Relaxed structures from a DFT study of F on O's site in amorphous In-Ga-Zn oxide (In:Ga:Zn = 1:3:6)

They can include metastable forms and reference structures, such as a clean host or a free molecule. Learned potentials proposed many of the starting structures, and made any amorphous part.

A periodic cell (FGa21In7O83Zn42, charge +1), relaxed in r2SCAN:
154
Lattice="12.5287 0 0 0 12.5287 0 0 0 12.5287" pbc="T T T"
Zn 9.345 4.318 0.007
O 4.837 4.184 0.055
O 1.631 5.101 0.137
O 10.464 5.959 0.053
Zn 11.68 1.826 0.238
O 4.651 12.064 0.229
Zn 3.524 5.623 0.509
In 8.438 8.875 0.526
Ga 9.454 12.14 0.558
O 7.316 5.146 0.842
O 6.681 1.948 0.871
O 10.491 3.143 0.99
O 6.61 9.748 1.041
O 3.234 9.445 1.063
O 9.716 10.419 1.226
Ga 6.203 3.693 1.29
Zn 4.956 8.604 1.348
O 0.163 10.027 1.5
Zn 1.845 2.109 1.629
O 0.187 0.934 1.681
Zn 1.506 8.504 1.664
Zn 4.855 0.692 1.763
O 0.1 6.637 1.777
Zn 1.123 11.742 1.833
Ga 1.241 5.222 2.041
Zn 10.698 6.753 2.008
O 8.777 7.544 2.04
O 9.361 0.607 2.079
O 2.97 5.788 2.339
Ga 7.71 1.338 2.441
Ga 11.148 10.169 2.483
O 3.265 1.243 2.604
O 0.954 3.549 2.636
Zn 7.956 5.862 2.556
O 6.428 0.058 2.719
Ga 10.053 3.417 2.731
Zn 7.024 10.842 2.693
O 5.28 3.458 2.808
O 8.196 3.064 2.926
Zn 11.197 0.777 2.975
O 9.9 5.241 3.057
O 4.993 7.931 3.128
O 10.959 8.542 3.304
Ga 3.489 6.999 3.612
O 1.976 8.108 3.584
O 1.955 11.401 3.622
O 11.337 11.54 3.676
Zn 9.043 8.523 3.813
O 11.002 2.435 3.99
O 7.567 9.704 4.021
Ga 2.721 0.481 4.152
Ga 5.28 4.589 4.163
O 6.978 5.442 4.171
Zn 0.077 8.067 4.399
Zn 5.771 9.06 4.471
Zn 2.538 9.74 4.604
F 7.89 1.201 4.689
In 0.61 3.068 4.664
Zn 7.676 3.543 4.749
O 1.168 1.11 4.939
Zn 10.032 5.706 4.946
O 4.263 5.87 4.874
Zn 0.288 11.688 4.928
O 1.589 4.849 5.34
O 11.712 6.645 5.347
O 4.286 10.008 5.324
O 4.065 0.488 5.41
O 9.001 7.377 5.393
O 0.702 9.654 5.429
O 5.808 3.351 5.625
Zn 7.133 6.724 5.637
O 9.14 4.127 5.821
Zn 10.382 2.568 5.947
Ga 5.12 1.724 6.206
Ga 8.052 0.212 6.252
O 11.921 3.671 6.303
Ga 0.113 5.396 6.339
O 6.369 8.403 6.256
Zn 2.998 5.723 6.368
O 8.731 11.081 6.445
Zn 4.65 11.501 6.494
Zn 7.94 9.404 6.663
O 3.048 7.589 6.751
Zn 10.282 7.726 6.849
O 6.36 0.474 6.916
O 9.564 1.075 6.882
O 12.388 11.754 6.956
Zn 4.567 8.638 7.051
Ga 0.298 9.888 7.202
Zn 10.43 11.545 7.317
Zn 5.769 4.41 7.419
O 7.132 5.813 7.355
O 11.111 9.325 7.566
O 3.873 4.679 7.818
O 10.593 6.027 7.782
O 4.434 1.997 7.91
In 8.979 4.706 7.851
O 0.787 6.178 7.866
Zn 0.748 0.57 8.098
O 4.325 10.588 8.143
O 1.303 2.518 8.212
O 8.684 8.451 8.248
Ga 3.027 3.068 8.442
Zn 2.105 7.617 8.421
O 7.113 3.405 8.502
O 1.436 9.445 8.512
Zn 9.443 1.555 8.81
Zn 6.158 1.615 8.85
O 10.137 3.323 8.884
Ga 11.934 6.115 9.047
In 7.164 7.212 8.972
O 5.356 8.138 8.999
O 11.449 0.866 9.115
Zn 2.559 10.816 9.192
O 9.707 11.284 9.276
In 12.094 2.95 9.373
O 1.922 0.008 9.508
Zn 3.998 5.583 9.646
In 10.281 9.187 9.579
Ga 5.114 9.822 9.64
O 7.841 0.976 9.713
O 8.48 5.696 9.831
Zn 7.966 11.595 9.953
Ga 7.272 4.252 10.135
O 2.686 6.824 10.07
O 3.205 3.669 10.225
O 5.898 5.515 10.23
O 12.45 4.87 10.336
O 11.384 7.405 10.254
Ga 11.115 12.063 10.332
O 6.516 10.563 10.471
O 11.745 10.384 10.634
O 5.632 1.935 10.777
O 3.613 9.932 10.794
Zn 9.647 6.675 11.009
O 8.822 8.448 11.113
O 0.299 2.213 11.241
Zn 1.691 0.732 11.254
O 8.123 3.282 11.424
Zn 1.533 3.707 11.368
Ga 4.21 2.758 11.543
Zn 3.05 8.073 11.454
Ga 7.306 1.578 11.572
O 10.695 0.291 11.95
In 0.027 6.433 11.99
Zn 0.405 9.98 12.017
Zn 6.016 5.96 12.117
O 7.883 12.344 12.119
O 1.188 8.177 12.2
Zn 6.257 11.208 12.277
O 2.742 2.046 12.377
Ga 3.332 10.861 12.444
O 1.652 11.605 12.377
O 4.61 7.184 12.513

A periodic cell (FGa21In7O83Zn42, charge +1), relaxed in HSE06:
154
Lattice="12.5287 0 0 0 12.5287 0 0 0 12.5287" pbc="T T T"
O 10.464 5.948 0.031
O 4.827 4.175 0.052
O 1.616 5.099 0.13
Zn 11.68 1.815 0.238
O 4.651 12.041 0.24
Zn 3.516 5.609 0.514
In 8.453 8.884 0.539
Ga 9.449 12.145 0.558
O 7.292 5.15 0.847
O 6.7 1.964 0.867
O 10.492 3.136 0.998
O 3.231 9.437 1.049
O 6.624 9.741 1.03
O 9.707 10.432 1.242
Ga 6.194 3.694 1.284
Zn 4.955 8.597 1.342
O 0.156 10.031 1.497
Zn 1.855 2.11 1.638
O 0.194 0.937 1.68
Zn 1.501 8.507 1.656
Zn 4.849 0.655 1.78
O 0.083 6.623 1.76
Zn 1.118 11.739 1.833
Ga 1.229 5.221 2.027
Zn 10.688 6.735 1.999
O 8.782 7.541 2.031
O 9.361 0.615 2.071
O 2.945 5.806 2.329
Ga 7.712 1.345 2.427
Zn 7.955 5.856 2.548
Ga 11.149 10.174 2.485
O 3.268 1.234 2.614
O 0.965 3.557 2.645
O 6.446 0.056 2.705
Ga 10.047 3.414 2.732
Zn 7.045 10.839 2.68
O 5.276 3.475 2.802
O 8.199 3.057 2.938
Zn 11.198 0.781 2.971
O 9.894 5.234 3.061
O 4.974 7.945 3.129
O 10.959 8.554 3.305
Ga 3.48 7.002 3.599
O 1.97 8.111 3.582
O 1.954 11.412 3.632
O 11.346 11.546 3.669
Zn 9.044 8.517 3.813
O 11.002 2.438 3.981
O 7.562 9.697 4.011
Ga 2.715 0.49 4.162
Ga 5.281 4.59 4.163
O 6.973 5.444 4.172
Zn 0.069 8.079 4.408
Zn 5.769 9.058 4.477
Zn 2.535 9.744 4.598
F 7.886 1.185 4.693
In 0.613 3.076 4.661
Zn 7.674 3.555 4.749
O 4.248 5.864 4.847
O 1.169 1.129 4.937
Zn 0.287 11.688 4.932
Zn 10.043 5.701 4.952
O 4.284 10.009 5.33
O 4.056 0.497 5.42
O 1.599 4.83 5.358
O 11.723 6.641 5.354
O 9.014 7.377 5.398
O 0.701 9.661 5.439
O 5.801 3.348 5.621
Zn 7.155 6.719 5.646
O 9.135 4.127 5.833
Zn 10.38 2.569 5.933
Ga 5.118 1.725 6.21
Ga 8.049 0.216 6.257
O 11.916 3.685 6.272
Ga 0.127 5.394 6.338
O 6.377 8.397 6.256
Zn 3.015 5.719 6.364
O 8.715 11.086 6.454
Zn 4.647 11.502 6.492
Zn 7.945 9.399 6.679
O 3.068 7.574 6.771
O 6.359 0.482 6.917
O 9.557 1.078 6.883
Zn 10.291 7.717 6.861
O 12.378 11.758 6.959
Zn 4.573 8.643 7.054
Ga 0.289 9.899 7.206
Zn 10.418 11.543 7.321
Zn 5.774 4.394 7.418
O 7.141 5.8 7.358
O 11.111 9.326 7.576
O 3.877 4.668 7.817
O 10.583 6.021 7.792
O 4.43 2.005 7.908
In 8.986 4.7 7.856
O 0.772 6.181 7.867
Zn 0.739 0.572 8.115
O 4.338 10.585 8.146
O 1.291 2.528 8.229
O 8.689 8.449 8.263
Ga 3.02 3.068 8.44
Zn 2.092 7.622 8.417
O 7.118 3.407 8.509
O 1.438 9.457 8.498
Zn 9.444 1.564 8.806
Zn 6.153 1.62 8.859
O 10.147 3.329 8.884
In 7.17 7.204 8.946
Ga 11.927 6.109 9.047
O 5.39 8.147 9.005
O 11.446 0.867 9.132
Zn 2.574 10.816 9.186
O 9.707 11.278 9.283
In 12.09 2.946 9.392
O 1.928 0.006 9.506
Zn 3.997 5.578 9.635
In 10.29 9.19 9.583
Ga 5.123 9.821 9.641
O 7.844 0.987 9.719
O 8.474 5.708 9.829
Zn 7.968 11.61 9.958
Ga 7.276 4.263 10.13
O 2.7 6.831 10.06
O 3.204 3.661 10.22
O 5.898 5.507 10.229
O 11.387 7.404 10.246
O 12.443 4.868 10.332
Ga 11.107 12.058 10.336
O 6.514 10.579 10.463
O 11.742 10.386 10.633
O 5.627 1.924 10.786
O 3.622 9.93 10.791
Zn 9.647 6.697 11.001
O 8.862 8.478 11.142
O 0.297 2.214 11.243
Zn 1.697 0.729 11.254
O 8.119 3.29 11.416
Zn 1.537 3.703 11.364
Ga 4.207 2.757 11.537
Zn 3.046 8.07 11.453
Ga 7.306 1.587 11.57
O 10.695 0.277 11.953
In 0.02 6.427 11.986
Zn 0.405 9.976 12.015
Zn 5.998 5.952 12.111
O 7.884 12.356 12.12
O 1.175 8.165 12.196
Zn 6.264 11.207 12.273
O 2.742 2.051 12.371
Ga 3.332 10.851 12.437
O 1.659 11.598 12.376
Zn 9.37 4.299 12.515
O 4.598 7.172 12.519

A periodic cell (FGa21In7O83Zn42, charge -1), relaxed in r2SCAN:
154
Lattice="12.5287 0 0 0 12.5287 0 0 0 12.5287" pbc="T T T"
O 4.756 4.164 0.029
O 10.516 5.843 0.002
O 1.556 5.031 0.111
O 4.756 12.039 0.131
Zn 11.786 1.778 0.267
O 6.441 9.41 0.355
Zn 3.436 5.578 0.462
Ga 9.466 12.139 0.582
O 6.645 1.992 0.828
In 8.36 8.977 0.754
O 7.181 5.173 0.861
O 10.623 3.116 1.017
O 3.216 9.486 1.03
Zn 4.945 8.611 1.22
O 9.812 10.438 1.224
Ga 6.099 3.704 1.278
O 0.215 10.051 1.53
Zn 1.938 2.079 1.633
O 0.265 0.91 1.722
Zn 1.53 8.515 1.654
Zn 4.973 0.47 1.79
O 0.084 6.607 1.752
Zn 1.243 11.731 1.855
Ga 1.204 5.186 2.031
Zn 10.709 6.681 1.988
O 8.872 7.454 2.026
O 9.41 0.645 2.093
Ga 7.716 1.385 2.299
O 2.918 5.808 2.298
O 3.304 1.04 2.513
Zn 7.981 5.803 2.517
Ga 11.19 10.171 2.505
Ga 10.082 3.386 2.733
O 1.047 3.508 2.67
O 6.574 0.057 2.754
O 5.216 3.512 2.821
O 8.244 3.041 2.926
Zn 11.239 0.759 2.976
O 5 7.962 3.004
O 9.908 5.197 3.065
O 10.985 8.563 3.346
O 7.585 9.631 3.38
Ga 3.503 7.055 3.511
O 1.981 8.135 3.565
O 1.973 11.363 3.684
O 11.344 11.537 3.715
Zn 9.054 8.479 3.81
Zn 7.609 11.44 3.944
O 11.043 2.417 4.001
Ga 2.791 0.442 4.155
Ga 5.249 4.651 4.173
O 6.982 5.467 4.157
Zn 5.852 9.199 4.218
Zn 0.075 8.032 4.416
In 0.634 2.999 4.692
Zn 7.665 3.625 4.737
Zn 2.559 9.71 4.659
O 4.258 5.994 4.813
Zn 0.31 11.664 4.947
O 1.232 1.061 4.956
Zn 10.098 5.69 4.966
F 7.192 1.737 5.058
O 11.879 6.412 5.127
O 4.367 10.061 5.226
O 4.17 0.544 5.344
O 9.062 7.357 5.398
O 1.709 4.661 5.475
O 0.693 9.604 5.465
Zn 7.164 6.755 5.617
O 5.602 3.56 5.688
O 9.156 4.135 5.829
Zn 10.343 2.524 5.943
O 6.414 8.49 6.044
Ga 7.945 12.525 6.029
Ga 5.28 1.771 6.122
O 11.927 3.594 6.341
Ga 0.181 5.305 6.321
Zn 3.061 5.758 6.333
Zn 4.764 11.562 6.464
O 3.051 7.634 6.7
O 9.489 0.953 6.754
Zn 4.588 8.697 6.885
O 6.305 0.409 7.018
Zn 10.045 7.787 7.024
Zn 7.726 9.402 7.013
O 12.341 11.73 6.957
Ga 0.203 9.857 7.216
O 8.383 11.118 7.28
O 7.113 5.87 7.359
Zn 5.734 4.447 7.454
Zn 10.377 11.619 7.477
O 11.014 9.344 7.635
O 10.544 6.043 7.739
O 4.472 2.073 7.836
O 0.739 6.216 7.816
In 8.934 4.708 7.854
O 3.84 4.757 7.858
O 4.21 10.542 8.017
Zn 0.75 0.543 8.072
O 1.323 2.486 8.189
Ga 3.042 3.083 8.37
Zn 2.104 7.611 8.36
O 8.632 8.381 8.428
O 7.115 3.451 8.513
O 1.354 9.398 8.511
Zn 9.386 1.54 8.685
Zn 6.161 1.582 8.792
O 10.116 3.289 8.806
O 5.408 8.213 8.868
Ga 11.892 6.12 9.002
O 11.427 0.846 9.065
In 7.097 7.114 9.089
Zn 2.497 10.772 9.132
Zn 7.867 11.57 9.198
In 12.081 2.926 9.288
Ga 5.076 9.878 9.53
O 9.765 11.275 9.451
O 1.932 12.514 9.472
O 7.854 0.96 9.68
Zn 3.948 5.558 9.695
In 10.308 9.23 9.752
O 8.48 5.66 9.909
O 2.636 6.828 10.027
O 3.189 3.642 10.191
Ga 7.252 4.207 10.194
O 12.432 4.835 10.248
O 6.426 10.86 10.151
O 5.885 5.519 10.26
O 11.385 7.38 10.252
Ga 11.145 12.104 10.389
O 11.89 10.447 10.628
O 5.694 2.046 10.722
O 3.603 9.927 10.73
Zn 9.6 6.729 11.104
Zn 1.698 0.705 11.216
O 0.281 2.17 11.178
Zn 1.512 3.659 11.31
O 8.996 8.526 11.332
O 8.191 3.229 11.424
Zn 3.004 8.094 11.4
Ga 7.338 1.516 11.522
Ga 4.207 2.729 11.505
In 0.026 6.415 11.946
O 10.74 0.306 12.007
Zn 0.45 10.01 12.063
Zn 6.373 11.151 12.078
Zn 5.957 6.02 12.162
O 1.173 8.164 12.207
O 7.873 12.395 12.246
O 2.73 2.03 12.333
Zn 9.551 4.17 12.386
O 4.453 7.13 12.44
Ga 3.403 10.874 12.389
O 1.716 11.626 12.382

A periodic cell (FGa21In7O83Zn42, charge -1), relaxed in HSE06:
154
Lattice="12.5287 0 0 0 12.5287 0 0 0 12.5287" pbc="T T T"
O 4.765 4.16 0.016
O 1.553 5.035 0.105
O 4.755 12.006 0.163
Zn 11.769 1.774 0.265
O 6.479 9.407 0.386
Zn 3.444 5.564 0.473
Ga 9.455 12.141 0.584
In 8.395 8.962 0.72
O 6.664 2.009 0.822
O 7.18 5.176 0.86
O 10.604 3.113 1.017
O 3.22 9.451 0.996
Zn 4.962 8.598 1.214
O 9.8 10.442 1.23
Ga 6.105 3.708 1.272
O 0.208 10.053 1.524
Zn 1.943 2.08 1.638
Zn 1.526 8.517 1.645
O 0.265 0.918 1.714
O 0.065 6.589 1.735
Zn 4.961 0.448 1.81
Zn 1.224 11.734 1.853
Ga 1.197 5.187 2.017
Zn 10.694 6.663 1.972
O 8.868 7.464 2.019
O 9.404 0.649 2.087
Ga 7.714 1.39 2.289
O 2.896 5.829 2.288
O 3.307 1.054 2.532
Zn 7.97 5.814 2.517
Ga 11.187 10.174 2.498
Ga 10.068 3.385 2.731
O 1.05 3.519 2.67
O 6.574 0.074 2.759
O 5.204 3.547 2.801
O 8.238 3.038 2.929
Zn 11.235 0.765 2.969
O 4.979 7.976 3.009
O 9.897 5.194 3.062
O 10.985 8.576 3.344
O 7.581 9.636 3.447
Ga 3.491 7.06 3.504
O 1.974 8.142 3.561
O 1.972 11.378 3.682
O 11.353 11.542 3.698
Zn 9.059 8.486 3.811
O 11.038 2.422 3.987
Zn 7.61 11.456 3.951
Ga 2.781 0.455 4.162
Ga 5.244 4.655 4.171
O 6.974 5.469 4.16
Zn 5.844 9.185 4.24
Zn 0.07 8.045 4.42
Zn 2.555 9.723 4.645
In 0.635 3.011 4.68
Zn 7.663 3.632 4.734
O 4.237 5.987 4.792
O 1.223 1.079 4.943
Zn 0.304 11.667 4.947
Zn 10.106 5.69 4.962
F 7.191 1.754 5.082
O 11.881 6.426 5.144
O 4.358 10.063 5.239
O 4.147 0.552 5.361
O 9.068 7.356 5.398
O 1.706 4.655 5.474
O 0.691 9.62 5.469
Zn 7.18 6.754 5.627
O 5.582 3.557 5.676
O 9.156 4.134 5.829
Zn 10.345 2.524 5.929
Ga 7.94 0.005 6.05
Ga 5.268 1.773 6.125
O 6.409 8.478 6.067
O 11.926 3.605 6.302
Ga 0.188 5.305 6.316
Zn 3.067 5.752 6.33
Zn 4.761 11.565 6.467
O 3.061 7.619 6.719
O 9.492 0.957 6.766
Zn 4.581 8.701 6.896
O 6.292 0.421 7.025
Zn 10.056 7.771 7.029
Zn 7.726 9.404 7.021
O 12.332 11.737 6.961
Ga 0.198 9.872 7.215
O 8.369 11.125 7.297
Zn 5.737 4.422 7.449
O 7.125 5.845 7.356
Zn 10.366 11.63 7.477
O 11.022 9.334 7.637
O 10.547 6.029 7.747
O 4.464 2.089 7.833
In 8.947 4.698 7.846
O 0.74 6.2 7.818
O 3.843 4.75 7.856
O 4.235 10.539 8.03
Zn 0.74 0.548 8.093
O 1.308 2.499 8.211
Ga 3.033 3.089 8.372
Zn 2.089 7.618 8.362
O 8.64 8.371 8.422
O 7.124 3.442 8.511
O 1.361 9.418 8.494
Zn 9.386 1.551 8.689
Zn 6.152 1.577 8.798
O 10.132 3.294 8.805
O 5.437 8.213 8.887
Ga 11.899 6.105 9
O 11.428 0.849 9.091
In 7.106 7.103 9.055
Zn 2.52 10.774 9.129
Zn 7.873 11.572 9.221
In 12.078 2.919 9.321
O 9.774 11.266 9.447
Ga 5.09 9.87 9.541
O 1.937 12.511 9.473
O 7.858 0.962 9.685
Zn 3.951 5.564 9.678
In 10.329 9.23 9.738
O 8.483 5.666 9.889
O 2.656 6.843 10.024
O 3.193 3.641 10.189
Ga 7.269 4.218 10.172
O 5.899 5.514 10.243
O 11.401 7.375 10.239
O 6.437 10.844 10.169
O 12.429 4.83 10.253
Ga 11.136 12.095 10.395
O 11.883 10.445 10.632
O 5.675 2 10.729
O 3.613 9.927 10.728
Zn 9.62 6.732 11.067
Zn 1.708 0.702 11.22
O 0.284 2.172 11.191
Zn 1.523 3.656 11.313
O 9.037 8.533 11.32
O 8.178 3.237 11.411
Zn 3.007 8.087 11.417
Ga 7.331 1.521 11.518
Ga 4.21 2.73 11.497
In 0.021 6.408 11.945
O 10.734 0.29 12.012
Zn 5.955 6 12.14
Zn 0.454 10.002 12.058
Zn 6.379 11.143 12.093
O 1.158 8.149 12.202
O 7.869 12.406 12.249
O 2.737 2.037 12.329
Zn 9.539 4.169 12.387
O 4.463 7.113 12.447
Ga 3.402 10.859 12.386
O 1.725 11.617 12.383
O 10.511 5.844 12.509
